Computed properties of CsBa2PCl2 (P-6m2)

The formula and the starting structure were drawn at random, so another structure may well be more stable.

How was it computed?
Structure relaxed by PBE in the program GPAW. Also run on that structure: G0W0@PBE (ABINIT) and TPSS (VASP). Relaxed separately: the machine-learned potential PET-OMat-S.

Computing times, on virtual CPUs of a shared server
Method | k-points | One run
PBE (GPAW) | 6×6×2 | 1.7 min on 2 CPUs
TPSS (VASP) | 6×6×2 | not given
PBE0 (VASP) | 3×3×1 | not given
G0W0@PBE (ABINIT) | 3×3×1 | not given
PET-OMat-S | n/a | under 1 s on 1 CPU
One run is the wall time to compute the 6-atom cell from scratch, at fixed geometry with those k-points, plus any analysis of its bands, orbitals and charges, which differs between methods.

The G0W0@PBE gap is rough, as its k-mesh is coarse. The formation energy's elemental references include orthorhombic P.

Where are the atoms?
{"space_group": "P-6m2 (No. 187)", "abc_angstrom": [4.581, 4.581, 12.594], "angles": [90, 90, 120], "sites": [["P", "1e", 0.6667, 0.3333, 0], ["Cl", "2h", 0.3333, 0.6667, 0.3204], ["Cs", "1b", 0, 0, 0.5], ["Ba", "2g", 0, 0, 0.1432]]}

Cs has 6 Cl at 3.48 Å.

What does the calculation predict?
Band gap (eV): PBE gives 1.26, G0W0@PBE gives 2.12, TPSS gives 1.50
Formation energy (eV/atom): PBE gives −1.719, PET-OMat-S gives −1.776
Volume per atom (Å³): PBE gives 38.14, PET-OMat-S gives 38.41
Bulk modulus (GPa): PET-OMat-S gives 23
Highest TO phonon at Γ (cm⁻¹): PBE gives 236, PET-OMat-S gives 248

In PBE the gap is direct; the valence edge is mainly P p. Local-orbital LDA in the program SIESTA disagrees on the volume per atom, giving 34.07 Å³.

What is known of its stability?
At 0 K, PBE finds no imaginary vibration at the zone centre.